Relaxed point defects in ReNb11B12 (Pm)

Each is one defect in a periodic cell, named by the atoms that it adds and removes. Nearby atoms may have rearranged, and its site needn't be the most stable one. Unless it was free, the lattice is the bulk crystal's, which may come from another functional.

One interstitial O atom (B12Nb11ORe), relaxed in r2SCAN with the lattice free:
25
Lattice="0.0248 0 4.7267 6.2323 0.0001 -0.0001 -0.0001 9.5147 0" pbc="T T T"
B 2.958 4.758 0.464
Re 1.062 0.001 0.641
B 2.917 1.618 0.551
Nb 1.12 3.167 0.562
Nb 1.12 6.349 0.562
B 2.917 7.898 0.551
Nb 4.5 0.001 1.615
Nb 4.274 3.179 1.779
Nb 4.274 6.337 1.779
B 6.137 1.619 1.899
B 6.093 4.758 1.878
B 6.137 7.898 1.899
B 0.265 0.001 2.825
B 0.234 3.209 2.818
B 0.234 6.308 2.818
Nb 2.018 1.622 2.953
Nb 2.08 4.758 2.954
Nb 2.018 7.895 2.953
O 3.266 0.001 3.154
Nb 5.182 4.758 4.149
Nb 5.283 1.62 4.158
Nb 5.283 7.897 4.158
B 3.379 3.151 4.268
B 3.379 6.366 4.268
B 3.21 0.001 4.561
